Relaxed structures: InAs0.625P0.375/InAs0.125P0.875 on InP(001)

Each layer is strained to the substrate's lattice, and an alloy is one quasirandom cell.

A superlattice of the two layers (As21In48P27), relaxed in r2SCAN:
96
Lattice="8.3226 0 0 0 8.3226 0 0 0 36.2512" pbc="T T T"
In 4.173 4.2 0.745
In 8.311 4.178 0.73
In 4.162 8.282 0.744
In 8.321 8.305 0.728
As 2.079 4.179 2.288
As 6.244 4.179 2.31
As 2.078 8.304 2.31
As 6.244 8.304 2.313
In 2.08 2.091 3.842
In 6.242 2.086 3.85
In 2.111 6.23 3.895
In 6.211 6.235 3.903
As 0.002 2.105 5.417
As 4.159 2.102 5.414
As 0.002 6.22 5.43
P 4.159 6.219 5.403
In 0.001 0.004 6.947
In 4.16 8.274 6.887
In 0 4.161 7.03
In 4.161 4.21 6.97
P 2.099 4.178 8.475
P 6.223 4.178 8.475
As 2.1 8.309 8.477
As 6.222 8.309 8.477
In 2.128 2.124 9.968
In 6.195 2.125 9.969
In 2.083 6.201 10.014
In 6.239 6.2 10.016
As 0.001 2.092 11.489
P 4.16 2.095 11.485
P 0.001 6.227 11.481
P 4.16 6.229 11.484
In 4.161 0 12.938
In 0.005 4.21 13.017
In 4.156 4.162 12.963
In 0 8.271 12.992
As 6.223 4.179 14.541
As 2.101 8.304 14.54
As 6.223 8.304 14.538
As 2.1 4.179 14.562
In 2.082 2.075 16.092
In 6.241 2.085 16.077
In 2.146 6.247 16.147
In 6.18 6.236 16.131
As 8.316 6.233 17.625
As 4.169 2.089 17.656
As 8.315 2.09 17.652
P 4.171 6.234 17.681
In 4.164 4.195 19.21
In 8.321 4.177 19.221
In 4.206 8.29 19.174
In 8.279 8.309 19.183
P 2.081 4.18 20.686
P 6.243 4.178 20.689
As 2.081 8.306 20.687
P 6.243 8.305 20.694
In 6.277 2.082 22.134
In 2.045 2.122 22.171
In 2.079 6.202 22.225
In 6.244 6.239 22.189
As 4.17 2.085 23.669
P 8.313 2.087 23.661
P 4.17 6.235 23.674
P 8.314 6.236 23.675
In 0 0.002 25.135
In 8.317 4.159 25.143
In 4.166 4.199 25.185
In 4.161 8.283 25.176
P 2.071 4.166 26.626
P 6.252 4.166 26.625
P 2.071 8.318 26.626
P 6.252 8.318 26.626
In 2.081 2.081 28.091
In 6.242 2.086 28.082
In 2.075 6.242 28.099
In 6.247 6.236 28.09
P 4.167 2.09 29.556
P 8.317 2.09 29.556
P 4.167 6.233 29.559
P 8.317 6.233 29.555
In 4.202 0.002 31.009
In 4.163 4.159 31.048
In 8.321 4.168 31.035
In 8.284 8.317 30.996
P 2.073 4.169 32.512
P 6.25 4.168 32.513
As 2.074 8.316 32.514
P 6.251 8.316 32.513
In 2.025 2.122 34.01
In 6.295 2.08 33.968
In 2.08 6.202 34.038
In 6.244 6.241 33.996
As 4.172 2.083 35.485
P 8.31 2.085 35.52
P 4.173 6.237 35.486
P 8.312 6.238 35.488
